Relaxed structures: H2Cd2O3

In H2Cd2O3, every Cd atom was replaced by Mg or Hg. Each began in the structure of H2Cd2O3, and the atoms and the lattice relaxed within its symmetry.

H2Cd2O3 (P-3m1), relaxed in r2SCAN+D3(BJ) (our DFT code):
{"group": "P-3m1", "cell": {"a": 3.407, "c": 7.593}, "sites": [["Cd", "2d", "1/3", "2/3", 0.174], ["H", "2d", "1/3", "2/3", 0.5471], ["O", "1a", 0, 0, 0], ["O", "2d", "1/3", "2/3", 0.6738]]}

H2Cd2O3 (P-3m1), relaxed in PBEsol+D3(BJ) (VASP):
{"group": "P-3m1", "cell": {"a": 3.394, "c": 7.454}, "sites": [["Cd", "2d", "1/3", "2/3", 0.1769], ["H", "2d", "1/3", "2/3", 0.5367], ["O", "1a", 0, 0, 0], ["O", "2d", "1/3", "2/3", 0.668]]}

H2Cd2O3 (P-3m1), relaxed in HSE06+D3(BJ) (our DFT code):
{"group": "P-3m1", "cell": {"a": 3.394, "c": 7.585}, "sites": [["Cd", "2d", "1/3", "2/3", 0.174], ["H", "2d", "1/3", "2/3", 0.5479], ["O", "1a", 0, 0, 0], ["O", "2d", "1/3", "2/3", 0.6743]]}

H2Cd2O3 (P-3m1), relaxed in vdW-DF-cx (SIESTA):
{"group": "P-3m1", "cell": {"a": 3.431, "c": 7.59}, "sites": [["Cd", "2d", "1/3", "2/3", 0.1751], ["H", "2d", "1/3", "2/3", 0.5417], ["O", "1a", 0, 0, 0], ["O", "2d", "1/3", "2/3", 0.6722]]}

H2Mg2O3 (P-3m1), relaxed in r2SCAN+D3(BJ) (our DFT code):
{"group": "P-3m1", "cell": {"a": 3.044, "c": 7.251}, "sites": [["H", "2d", "1/3", "2/3", 0.5566], ["Mg", "2d", "1/3", "2/3", 0.1667], ["O", "1a", 0, 0, 0], ["O", "2d", "1/3", "2/3", 0.6886]]}

H2Mg2O3 (P-3m1), relaxed in rVV10 (our DFT code):
{"group": "P-3m1", "cell": {"a": 3.092, "c": 7.384}, "sites": [["H", "2d", "1/3", "2/3", 0.5596], ["Mg", "2d", "1/3", "2/3", 0.1664], ["O", "1a", 0, 0, 0], ["O", "2d", "1/3", "2/3", 0.6909]]}

H2Mg2O3 (P-3m1), relaxed in PBEsol+D3(BJ) (VASP):
{"group": "P-3m1", "cell": {"a": 3.032, "c": 7.103}, "sites": [["H", "2d", "1/3", "2/3", 0.5446], ["Mg", "2d", "1/3", "2/3", 0.1699], ["O", "1a", 0, 0, 0], ["O", "2d", "1/3", "2/3", 0.6817]]}

H2Mg2O3 (P-3m1), relaxed in HSE06+D3(BJ) (our DFT code):
{"group": "P-3m1", "cell": {"a": 3.027, "c": 7.202}, "sites": [["H", "2d", "1/3", "2/3", 0.5549], ["Mg", "2d", "1/3", "2/3", 0.1671], ["O", "1a", 0, 0, 0], ["O", "2d", "1/3", "2/3", 0.6873]]}

H2Mg2O3 (P-3m1), relaxed in vdW-DF-cx (SIESTA):
{"group": "P-3m1", "cell": {"a": 3.095, "c": 7.312}, "sites": [["H", "2d", "1/3", "2/3", 0.5527], ["Mg", "2d", "1/3", "2/3", 0.1685], ["O", "1a", 0, 0, 0], ["O", "2d", "1/3", "2/3", 0.6869]]}

H2Hg2O3 (P-3m1), unstable to distortion according to a learned potential, relaxed in r2SCAN+D3(BJ) (our DFT code):
{"group": "P-3m1", "cell": {"a": 3.548, "c": 7.565}, "sites": [["H", "2d", "1/3", "2/3", 0.5428], ["Hg", "2d", "1/3", "2/3", 0.1756], ["O", "1a", 0, 0, 0], ["O", "2d", "1/3", "2/3", 0.6706]]}

H2Hg2O3 (P-3m1), unstable to distortion according to a learned potential, relaxed in rVV10 (our DFT code):
{"group": "P-3m1", "cell": {"a": 3.627, "c": 7.659}, "sites": [["H", "2d", "1/3", "2/3", 0.5423], ["Hg", "2d", "1/3", "2/3", 0.1775], ["O", "1a", 0, 0, 0], ["O", "2d", "1/3", "2/3", 0.6702]]}

H2Hg2O3 (P-3m1), unstable to distortion according to a learned potential, relaxed in PBEsol+D3(BJ) (VASP):
{"group": "P-3m1", "cell": {"a": 3.537, "c": 7.39}, "sites": [["H", "2d", "1/3", "2/3", 0.5324], ["Hg", "2d", "1/3", "2/3", 0.1782], ["O", "1a", 0, 0, 0], ["O", "2d", "1/3", "2/3", 0.6656]]}

H2Hg2O3 (P-3m1), unstable to distortion according to a learned potential, relaxed in HSE06+D3(BJ) (our DFT code):
{"group": "P-3m1", "cell": {"a": 3.523, "c": 7.573}, "sites": [["H", "2d", "1/3", "2/3", 0.5447], ["Hg", "2d", "1/3", "2/3", 0.1757], ["O", "1a", 0, 0, 0], ["O", "2d", "1/3", "2/3", 0.6717]]}

H2Hg2O3 (P-3m1), unstable to distortion according to a learned potential, relaxed in vdW-DF-cx (SIESTA):
{"group": "P-3m1", "cell": {"a": 3.558, "c": 7.555}, "sites": [["H", "2d", "1/3", "2/3", 0.5359], ["Hg", "2d", "1/3", "2/3", 0.1766], ["O", "1a", 0, 0, 0], ["O", "2d", "1/3", "2/3", 0.6678]]}

H2Hg2O3 (P-3m1), held on the lattice of H2Cd2O3, relaxed in r2SCAN+D3(BJ) (our DFT code):
{"group": "P-3m1", "cell": {"a": 3.407, "c": 7.593}, "sites": [["H", "2d", "1/3", "2/3", 0.5286], ["Hg", "2d", "1/3", "2/3", 0.1809], ["O", "1a", 0, 0, 0], ["O", "2d", "1/3", "2/3", 0.6558]]}

H2Hg2O3 (P-3m1), held on the lattice of H2Cd2O3, relaxed in rVV10 (our DFT code):
{"group": "P-3m1", "cell": {"a": 3.474, "c": 7.697}, "sites": [["H", "2d", "1/3", "2/3", 0.5281], ["Hg", "2d", "1/3", "2/3", 0.1823], ["O", "1a", 0, 0, 0], ["O", "2d", "1/3", "2/3", 0.6553]]}

H2Hg2O3 (P-3m1), held on the lattice of H2Cd2O3, relaxed in PBEsol+D3(BJ) (VASP):
{"group": "P-3m1", "cell": {"a": 3.394, "c": 7.456}, "sites": [["H", "2d", "1/3", "2/3", 0.5194], ["Hg", "2d", "1/3", "2/3", 0.183], ["O", "1a", 0, 0, 0], ["O", "2d", "1/3", "2/3", 0.6514]]}

H2Hg2O3 (P-3m1), held on the lattice of H2Cd2O3, relaxed in HSE06+D3(BJ) (our DFT code):
{"group": "P-3m1", "cell": {"a": 3.394, "c": 7.585}, "sites": [["H", "2d", "1/3", "2/3", 0.5313], ["Hg", "2d", "1/3", "2/3", 0.1806], ["O", "1a", 0, 0, 0], ["O", "2d", "1/3", "2/3", 0.6579]]}

H2Hg2O3 (P-3m1), held on the lattice of H2Cd2O3, relaxed in vdW-DF-cx (SIESTA):
{"group": "P-3m1", "cell": {"a": 3.431, "c": 7.59}, "sites": [["H", "2d", "1/3", "2/3", 0.5239], ["Hg", "2d", "1/3", "2/3", 0.1811], ["O", "1a", 0, 0, 0], ["O", "2d", "1/3", "2/3", 0.655]]}
